Relaxed structures: NiGa on Ga2AsSb(001)

The contact is strained to fit the semiconductor's face, in one or more orientations, and the learned potential PET-MAD chose the terminations. DFT then relaxed each cell, with the semiconductor's middle held.

A periodic cell with two interfaces (As14Ga70Ni41Sb16), relaxed in r2SCAN:
141
Lattice="8.3514 0 0 0 8.3514 0 1.3949 2.1254 36.2258" pbc="T T T"
Ga 2.088 2.088 0
Ga 6.264 2.088 0
Ga 2.088 6.264 0
Ga 6.264 6.264 0
Sb 4.176 2.088 1.579
Sb 8.351 2.088 1.579
Sb 4.176 6.264 1.579
Sb 8.351 6.264 1.579
Ga 4.176 4.176 3.158
Ga 8.351 4.176 3.158
Ga 4.176 8.351 3.158
Ga 8.351 8.351 3.158
As 2.088 4.176 4.531
As 6.264 4.176 4.531
As 2.088 8.351 4.531
As 6.264 8.351 4.531
Ga 6.265 2.087 5.858
Ga 6.265 6.263 5.859
Ga 2.088 2.088 5.98
Ga 2.088 6.263 5.98
Sb 4.274 2.066 7.52
Sb 8.256 2.065 7.518
Sb 4.274 6.243 7.521
Sb 8.257 6.243 7.519
Ga 4.749 4.141 9.137
Ga 7.777 4.14 9.13
Ga 4.758 8.317 9.135
Ga 7.775 8.316 9.133
As 2.084 4.533 9.59
As 2.084 8.711 9.585
Ni 6.267 4.146 11.029
Ni 6.268 8.322 11.037
Ga 2.091 2.192 11.221
Ga 2.093 6.368 11.22
Ga 4.943 2.054 11.354
Ga 7.586 2.055 11.36
Ni 0.514 4.104 11.36
Ni 3.661 4.103 11.366
Ga 4.944 6.228 11.352
Ga 7.586 6.228 11.361
Ni 0.519 8.279 11.363
Ni 3.663 8.279 11.353
Ni 0.696 2.138 13.345
Ni 3.484 2.148 13.341
Ga 2.085 4.242 13.329
Ni 0.696 6.323 13.345
Ni 3.485 6.317 13.337
Ga 2.092 8.418 13.324
Ga 4.925 4.23 13.395
Ga 7.615 4.229 13.395
Ga 4.918 8.406 13.388
Ga 7.615 8.405 13.394
Ni 6.264 2.156 13.517
Ni 6.264 6.342 13.515
Ga 2.098 2.139 15.438
Ni 0.721 4.225 15.432
Ni 3.462 4.225 15.42
Ga 2.099 6.312 15.435
Ga 7.7 6.311 15.449
Ni 0.73 8.4 15.427
Ni 3.46 8.403 15.412
Ga 4.83 2.136 15.471
Ga 7.7 2.134 15.451
Ni 6.27 4.222 15.494
Ga 4.829 6.311 15.468
Ni 6.259 8.398 15.488
Ni 0.696 2.105 17.513
Ni 3.471 2.127 17.546
Ni 6.287 2.101 17.461
Ga 2.089 4.203 17.495
Ga 4.866 4.204 17.502
Ga 7.673 4.203 17.506
Ni 0.697 6.299 17.51
Ni 3.47 6.277 17.541
Ni 6.286 6.294 17.458
Ga 2.11 8.38 17.501
Ga 4.848 8.38 17.509
Ga 7.673 8.379 17.488
Ga 2.06 2.125 19.545
Ga 4.917 2.121 19.538
Ni 6.273 4.209 19.543
Ga 2.06 6.301 19.542
Ga 4.917 6.301 19.535
Ni 6.282 8.384 19.517
Ni 9.038 8.389 19.532
Ga 7.652 2.126 19.593
Ni 3.493 4.214 19.563
Ni 9.039 4.214 19.558
Ga 7.652 6.298 19.59
Ni 3.491 8.391 19.617
Ni 3.487 2.168 21.474
Ni 3.486 6.277 21.471
Ni 9.066 2.15 21.642
Ga 2.114 4.222 21.647
Ga 4.86 4.222 21.645
Ni 9.066 6.295 21.64
Ga 7.66 8.398 21.622
Ni 6.257 2.148 21.675
Ga 7.66 4.222 21.66
Ni 6.257 6.296 21.673
Ga 2.116 8.398 21.665
Ga 4.86 8.398 21.661
Ga 2.167 2.114 23.608
Ga 4.794 2.113 23.613
Ga 2.167 6.332 23.607
Ga 4.794 6.334 23.611
Ni 6.287 8.402 23.645
Ni 6.22 4.226 23.684
Ni 9.105 4.223 23.696
Ni 9.035 8.399 23.652
Ga 7.666 2.161 23.787
Ga 7.666 6.286 23.788
Ni 3.477 8.398 24.301
Sb 1.99 4.222 25.887
Sb 4.989 4.22 25.884
Sb 1.632 8.398 25.968
Sb 5.335 8.396 25.963
Ga 1.47 2.17 27.547
Ga 5.501 2.166 27.545
Ga 1.471 6.272 27.547
Ga 5.501 6.272 27.545
As 7.661 2.159 28.853
As 7.661 6.276 28.852
As 3.486 2.131 29.013
As 3.486 6.306 29.013
Ga 7.659 4.217 30.295
Ga 7.659 8.393 30.265
Ga 3.483 4.218 30.36
Ga 3.483 8.393 30.359
Sb 1.395 4.213 31.899
Sb 5.571 4.213 31.899
Sb 1.395 8.389 31.899
Sb 5.571 8.389 31.899
Ga 1.395 2.125 33.478
Ga 5.571 2.125 33.478
Ga 1.395 6.301 33.478
Ga 5.571 6.301 33.478
As 3.483 2.125 34.852
As 7.658 2.125 34.852
As 3.483 6.301 34.852
As 7.658 6.301 34.852

A periodic cell with two interfaces (As16Ga69Ni32Sb20), relaxed in r2SCAN:
137
Lattice="8.3514 0 0 0 8.3514 0 -4.1702 -2.0964 38.7091" pbc="T T T"
Ga 2.088 2.088 0
Ga 6.264 2.088 0
Ga 2.088 6.264 0
Ga 6.264 6.264 0
Sb 0 2.088 1.579
Sb 4.176 2.088 1.579
Sb 0 6.264 1.579
Sb 4.176 6.264 1.579
Ga 0 0 3.158
Ga 4.176 0 3.158
Ga 0 4.176 3.158
Ga 4.176 4.176 3.158
As 2.088 0 4.531
As 6.264 0 4.531
As 2.088 4.176 4.531
As 6.264 4.176 4.531
Ga 2.087 2.08 5.914
Ga 6.263 2.087 5.913
Ga 2.087 6.27 5.913
Ga 6.263 6.263 5.912
Sb -0.002 2.071 7.499
Sb 4.176 2.071 7.499
Sb -0.002 6.271 7.498
Sb 4.176 6.272 7.498
Ga -0.013 -0.006 9.11
Ga 4.188 -0.006 9.11
Ga 0.031 4.171 9.06
Ga 4.142 4.171 9.059
As 6.262 4.17 10.386
As 2.087 -0.008 10.468
As 6.263 -0.007 10.539
As 2.087 4.169 10.479
Ga 2.087 2.056 11.849
Ga 6.261 2.193 11.868
Ga 6.262 6.144 11.869
Ga 2.087 6.28 11.851
Sb 0.03 2.178 13.493
Sb 4.143 2.176 13.494
Sb 0.029 6.156 13.496
Sb 4.144 6.157 13.497
Ga 6.265 -0.009 13.771
Ni -0.057 -0.008 14.93
Ni 4.237 -0.008 14.931
Ni -0.011 4.166 15.06
Ni 4.188 4.166 15.059
Ga 2.091 -0.009 16.103
Ga 2.089 4.172 16.183
Ga 6.264 4.169 16.208
Ga 0.005 2.068 16.284
Ga 4.181 2.067 16.285
Ga 0.003 6.266 16.285
Ga 4.179 6.265 16.285
Ga 6.267 -0.015 16.375
Ni 0.05 -0.006 17.62
Ni 4.134 -0.009 17.622
Ni 2.094 2.076 17.689
Ni 6.27 2.089 17.73
Ni -0.003 4.166 17.683
Ni 4.178 4.164 17.683
Ni 6.266 6.239 17.736
Ni 2.091 6.261 17.698
Ga 2.092 -0.001 19.034
Ga 2.089 4.164 19.034
Ga 6.269 -0.004 19.066
Ga 0.011 2.07 19.068
Ga 4.176 2.07 19.068
Ga 6.265 4.161 19.056
Ga 0.008 6.267 19.059
Ga 4.174 6.266 19.059
Ni 0.014 -0.006 20.439
Ni 4.174 -0.006 20.438
Ni -2.082 2.075 20.438
Ni 2.094 2.081 20.432
Ni 0.006 4.169 20.413
Ni 4.173 4.169 20.413
Ni -2.085 6.258 20.412
Ni 2.091 6.26 20.408
Ga -2.082 -0.006 21.833
Ga 2.094 -0.003 21.829
Ga -2.085 4.167 21.826
Ga 2.091 4.169 21.82
Ga 0.001 6.259 21.831
Ga 4.18 6.258 21.831
Ga 0.004 2.084 21.864
Ga 4.182 2.084 21.864
Ni -2.086 6.255 23.117
Ni 2.09 6.257 23.113
Ni -2.083 2.086 23.167
Ni 2.093 2.087 23.164
Ni 0.004 4.189 23.234
Ni 4.178 4.19 23.234
Ni 0.008 -0.02 23.252
Ni 4.182 -0.02 23.251
Ga -2.082 0.079 24.614
Ga 2.094 0.082 24.614
Ga -2.084 4.091 24.612
Ga 2.092 4.089 24.613
Ga 0.005 6.256 24.629
Ga 4.177 6.257 24.628
Ga 0.005 2.09 24.726
Ga 4.181 2.09 24.726
Ni 0.007 -0.033 25.886
Ni 4.182 -0.033 25.885
Ni 0.004 4.204 25.887
Ni 4.179 4.204 25.887
Ga -2.081 -0.87 27.007
Ga 2.095 -0.872 27.004
Ga -2.084 5.03 27.005
Ga 2.092 5.03 27.008
Sb 0.007 0.031 28.445
Sb 4.182 0.031 28.445
Sb 0.003 4.139 28.448
Sb 4.181 4.139 28.448
Ga 0.006 6.256 30.022
Ga 4.182 6.256 30.022
Ga 0.006 2.085 30.072
Ga 4.183 2.085 30.071
As -2.081 2.084 31.444
As 2.094 2.084 31.443
As -2.082 6.261 31.413
As 2.094 6.261 31.413
Ga -2.082 -0.022 32.805
Ga 2.093 -0.022 32.804
Ga -2.082 4.19 32.804
Ga 2.093 4.19 32.804
Sb 0.006 -0.009 34.383
Sb 4.181 -0.009 34.383
Sb 0.006 4.167 34.383
Sb 4.181 4.167 34.383
Ga 0.006 2.079 35.962
Ga 4.181 2.079 35.962
Ga 0.006 6.255 35.962
Ga 4.181 6.255 35.962
As -2.082 2.079 37.335
As 2.093 2.079 37.335
As -2.082 6.255 37.335
As 2.093 6.255 37.335

A periodic cell with two interfaces (As22Ga90Ni42Sb25), relaxed in r2SCAN:
179
Lattice="4.1757 8.3514 0 -8.3514 4.1757 0 0.5073 -4.8353 40.0569" pbc="T T T"
Ga -2.088 2.088 0
Ga -6.264 6.264 0
Ga -2.088 6.264 0
Ga 2.088 6.264 0
Ga -2.088 10.439 0
Sb -4.176 2.088 1.579
Sb 0 2.088 1.579
Sb -4.176 6.264 1.579
Sb 0 6.264 1.579
Sb -4.176 10.439 1.579
Ga 0 0 3.158
Ga -4.176 4.176 3.158
Ga 0 4.176 3.158
Ga -4.176 8.351 3.158
Ga 0 8.351 3.158
As -6.264 4.176 4.531
As -2.088 4.176 4.531
As 2.088 4.176 4.531
As -2.088 8.351 4.531
As 2.088 8.351 4.531
Ga -2.081 2.083 5.91
Ga -6.259 6.262 5.912
Ga -2.09 6.264 5.905
Ga 2.08 6.266 5.909
Ga -2.09 10.439 5.91
Sb -4.17 2.084 7.485
Sb 0.007 2.116 7.498
Sb -0.009 6.234 7.494
Sb -4.168 6.254 7.491
Sb -4.185 10.427 7.486
Ga 0.051 0.007 9.035
Ga -0.055 8.333 9.042
Ga -4.093 4.165 9.074
Ga -0.003 4.179 9.131
Ga -4.238 8.339 9.071
As -2.091 -0.016 10.341
As -6.179 4.158 10.394
As -2.167 8.344 10.423
As 2.067 4.126 10.532
As -2.053 4.169 10.557
Ga -2.094 1.978 11.848
Ga -6.184 2.072 11.774
Ga 2.104 6.301 11.767
Ga -6.24 6.167 11.894
Ga -2.173 6.321 11.895
Sb 0.015 6.704 13.327
Sb 4.232 6.734 13.291
Sb 0.022 1.276 13.377
Sb -4.175 2.163 13.445
Sb -4.232 6.315 13.649
As -0.235 4.198 14.129
Ni 0.297 8.492 14.992
Ga -8.037 2.338 15.943
Ga -4.58 4.76 15.865
Ga -4.264 7.8 15.937
Ga 0.73 1.157 15.991
Ga -5.114 1.916 16.028
Ga -2.159 1.424 16.09
Ga 1.191 4.036 16.097
Ga -1.711 4.41 16.076
Ga 1.64 6.958 16.141
Ga -1.361 7.291 16.133
Ni -6.318 3.633 17.225
Ni -5.877 6.478 17.324
Ni -3.378 3.221 17.421
Ni 2.854 5.275 17.357
Ni -3.002 6.063 17.417
Ni -2.685 9.034 17.366
Ni -0.755 -0.149 17.481
Ni -0.534 2.687 17.545
Ni -3.926 0.249 17.579
Ni -0.052 5.662 17.644
Ga 0.351 -1.852 18.804
Ga 0.832 1.105 18.832
Ga -5.12 1.957 18.795
Ga 1.205 3.965 18.844
Ga -4.691 4.841 18.783
Ga -4.263 7.744 18.801
Ga -2.185 1.465 18.861
Ga -1.731 4.413 18.874
Ga 1.642 6.964 18.868
Ga -1.39 7.333 18.874
Ni -6.356 3.57 20.142
Ni -0.827 -0.161 20.227
Ni -3.892 0.258 20.215
Ni 2.459 2.327 20.212
Ni -3.431 3.185 20.186
Ni 2.856 5.251 20.207
Ni -3.036 6.071 20.231
Ni -2.603 9.047 20.198
Ni -0.487 2.721 20.273
Ni -0.038 5.661 20.29
Ga 0.363 -1.833 21.619
Ga 0.799 1.067 21.625
Ga -2.176 1.478 21.607
Ga -5.107 1.947 21.599
Ga 1.21 3.969 21.626
Ga -1.755 4.41 21.616
Ga -4.69 4.794 21.592
Ga 1.623 6.976 21.601
Ga -1.354 7.347 21.6
Ga -4.252 7.787 21.614
Ni -0.048 5.666 22.928
Ni -0.866 -0.151 23.026
Ni -3.879 0.279 22.98
Ni 2.458 2.265 22.999
Ni -0.524 2.728 23.023
Ni -3.417 3.141 23.002
Ni 2.853 5.32 23.005
Ni -3.032 6.09 22.954
Ni -2.552 9.044 23.027
Ni -6.334 3.575 23.07
Ga -2.594 -1.342 24.347
Ga 1.218 3.956 24.35
Ga 0.387 -1.81 24.425
Ga 0.774 1.066 24.409
Ga -2.202 1.503 24.42
Ga -5.07 1.935 24.44
Ga -1.783 4.407 24.376
Ga -4.642 4.762 24.388
Ga -1.331 7.335 24.35
Ga -4.283 7.802 24.361
Ni 2.843 5.37 25.642
Ni -0.078 5.642 25.574
Ni 2.459 2.172 25.739
Ni -3.063 6.148 25.671
Ni -0.884 -0.062 25.833
Ni -3.861 0.262 25.839
Ni -6.696 0.631 25.807
Ni -0.469 2.755 25.832
Ni -3.452 3.128 25.915
Ni -6.291 3.564 25.994
Ga -2.631 -1.382 27.096
Ga 1.22 3.958 27.076
Ga -1.715 4.408 27.115
Ga -1.335 7.311 27.146
Ga -4.328 7.766 27.129
Ga 0.339 -1.809 27.193
Ga -4.591 4.877 27.231
Ga 0.76 1.12 27.269
Ga -2.114 1.515 27.284
Ga -5.162 1.836 27.37
Ni 2.744 5.306 28.231
As -1.546 5.83 29.086
Sb -3.599 1.488 29.577
Sb 0.594 -2.739 29.776
Sb -4.473 5.589 29.842
Sb 0.985 1.382 29.924
Sb 0.956 5.591 29.894
Ga -3.608 -0.574 31.329
Ga -3.751 3.497 31.328
Ga 0.499 -0.732 31.441
Ga -3.764 7.703 31.37
Ga 0.545 3.506 31.454
As -5.756 -0.694 32.674
As -1.624 3.546 32.701
As -1.58 -0.577 32.793
As -5.765 3.435 32.82
As 2.585 3.524 32.869
Ga -5.758 1.353 34.148
Ga -1.577 5.611 34.119
Ga -1.586 -2.691 34.165
Ga 2.601 1.381 34.168
Ga -1.584 1.493 34.15
Sb 0.507 -2.747 35.731
Sb -3.668 1.428 35.731
Sb 0.507 1.428 35.731
Sb -3.668 5.604 35.731
Sb 0.507 5.604 35.731
Ga -3.668 -0.66 37.309
Ga 0.507 -0.66 37.309
Ga -3.668 3.516 37.309
Ga 0.507 3.516 37.309
Ga -3.668 7.692 37.309
As -5.756 -0.66 38.683
As -1.581 -0.66 38.683
As -5.756 3.516 38.683
As -1.581 3.516 38.683
As 2.595 3.516 38.683

A periodic cell with two interfaces (As16Ga79Ni37Sb16), relaxed in r2SCAN:
148
Lattice="4.1757 4.1757 0 -8.3514 8.3514 0 6.0791 -2.101 39.9134" pbc="T T T"
Ga -2.088 2.088 0
Ga 2.088 2.088 0
Ga -6.264 6.264 0
Ga -2.088 6.264 0
Sb 0 2.088 1.579
Sb -4.176 6.264 1.579
Sb 0 6.264 1.579
Sb -4.176 10.439 1.579
Ga 0 4.176 3.158
Ga 4.176 4.176 3.158
Ga -4.176 8.351 3.158
Ga 0 8.351 3.158
As -2.088 4.176 4.531
As 2.088 4.176 4.531
As -6.264 8.351 4.531
As -2.088 8.351 4.531
Ga 2.087 2.077 5.912
Ga -2.06 6.266 5.915
Ga 2.06 6.261 5.915
Ga -2.087 10.449 5.912
Sb -0.015 2.039 7.463
Sb -4.16 6.308 7.464
Sb 0 6.261 7.542
Sb -4.175 10.437 7.495
Ga -0.009 4.092 9.057
Ga 4.146 4.154 9.096
Ga -4.143 8.368 9.097
Ga 0.01 8.43 9.058
As 2.089 -0.002 10.429
As -2.087 4.173 10.436
As 2.04 4.123 10.499
As -2.038 8.399 10.501
Ga -1.361 6.24 11.671
Ga 1.366 6.28 11.67
Ga 1.85 2.037 11.915
Ga -1.85 10.486 11.916
Ni 0.003 6.264 13.702
Ga 3.326 1.058 13.854
Ni 0.729 1.492 13.93
Ga 5.027 3.116 13.853
Ga 0.323 3.83 13.892
Ga 2.517 5.934 13.891
Ga -2.512 6.591 13.894
Ni -4.899 6.86 13.929
Ga -0.317 8.698 13.89
Ni 2.088 -0.005 15.783
Ga 1.808 2.49 15.829
Ga 3.773 4.482 15.777
Ga -1.103 5.171 15.756
Ga 1.106 7.354 15.751
Ga -3.773 8.043 15.782
Ga -1.802 10.033 15.829
Ni 1.335 4.945 15.865
Ni -1.334 7.582 15.866
Ni 4.181 2.086 16.02
Ni -0.658 2.755 15.964
Ni -3.518 5.599 15.97
Ni 0.673 1.374 17.834
Ni -2.09 4.165 17.842
Ni 0.011 6.259 17.816
Ni -4.849 6.976 17.848
Ga 3.092 1.023 17.883
Ga 5.263 3.151 17.885
Ni 2.835 3.478 17.884
Ga 0.374 3.833 17.883
Ga 2.429 5.904 17.893
Ga -2.419 6.615 17.89
Ga -0.371 8.689 17.885
Ni -2.829 9.047 17.894
Ni 2.091 -0.004 19.891
Ni 4.185 2.081 19.886
Ga 1.728 2.427 19.853
Ni -0.719 2.81 19.895
Ga 3.836 4.537 19.895
Ni 1.401 4.863 19.897
Ga -1.032 5.227 19.895
Ni -3.446 5.54 19.887
Ga 1.033 7.296 19.897
Ni -1.409 7.662 19.881
Ga -3.833 7.984 19.907
Ga -1.72 10.093 19.876
Ga 3.136 1.016 21.889
Ga 5.226 3.155 21.89
Ni 2.768 3.429 21.865
Ga 0.342 3.833 21.901
Ni 4.902 5.599 21.889
Ga 2.436 5.902 21.908
Ni 0.002 6.255 21.943
Ga -2.429 6.62 21.905
Ga -0.346 8.683 21.88
Ni -2.779 9.088 21.911
Ni -0.711 11.108 21.918
Ni 2.088 8.345 21.974
Ni 4.165 2.1 23.821
Ga 3.829 4.506 23.841
Ni 6.312 4.162 23.93
Ni 1.347 4.88 23.903
Ni 3.491 6.933 23.891
Ni -1.309 7.629 23.904
Ga -3.755 8.032 23.913
Ni 0.644 9.753 23.853
Ga 6.579 1.688 23.971
Ga 1.74 2.431 23.951
Ga -1.085 5.192 24.001
Ga 1.081 7.342 24.039
Ga 3.239 1.033 25.873
Ni 7.755 2.799 25.887
Ni 3.034 3.406 25.879
Ga 0.262 3.837 25.892
Ni 4.645 5.556 25.879
Ga 2.319 5.899 25.936
Ga -2.445 6.594 25.874
Ga -0.361 8.784 25.933
Ga 5.364 2.998 25.951
Ni -0.081 6.333 26.1
Ga 1.665 2.416 27.62
Ga 4.01 4.404 27.907
Ga 3.99 -0.44 27.969
Ga -0.183 4.996 28.125
Ga -0.124 7.613 28.169
Sb 6.073 4.11 29.606
Sb 1.95 4.244 29.647
Sb -2.282 8.308 29.555
Sb 1.955 8.348 29.597
Ga 6.067 2.024 31.231
Ga 1.927 2.051 31.236
Ga -2.342 6.257 31.214
Ga 1.965 6.365 31.315
As 4 2.053 32.624
As 8.141 2.056 32.629
As -0.201 6.262 32.586
As 4.036 6.251 32.658
Ga 3.986 -0.032 34.007
Ga 3.997 4.146 34.012
Ga -0.179 4.193 34.003
Ga -0.188 8.324 34.003
Sb 6.079 -0.013 35.587
Sb 1.903 4.163 35.587
Sb 6.079 4.163 35.587
Sb 1.903 8.338 35.587
Ga 1.903 2.075 37.166
Ga 6.079 2.075 37.166
Ga -2.272 6.25 37.166
Ga 1.903 6.25 37.166
As 3.991 2.075 38.539
As 8.167 2.075 38.539
As -0.185 6.25 38.539
As 3.991 6.25 38.539
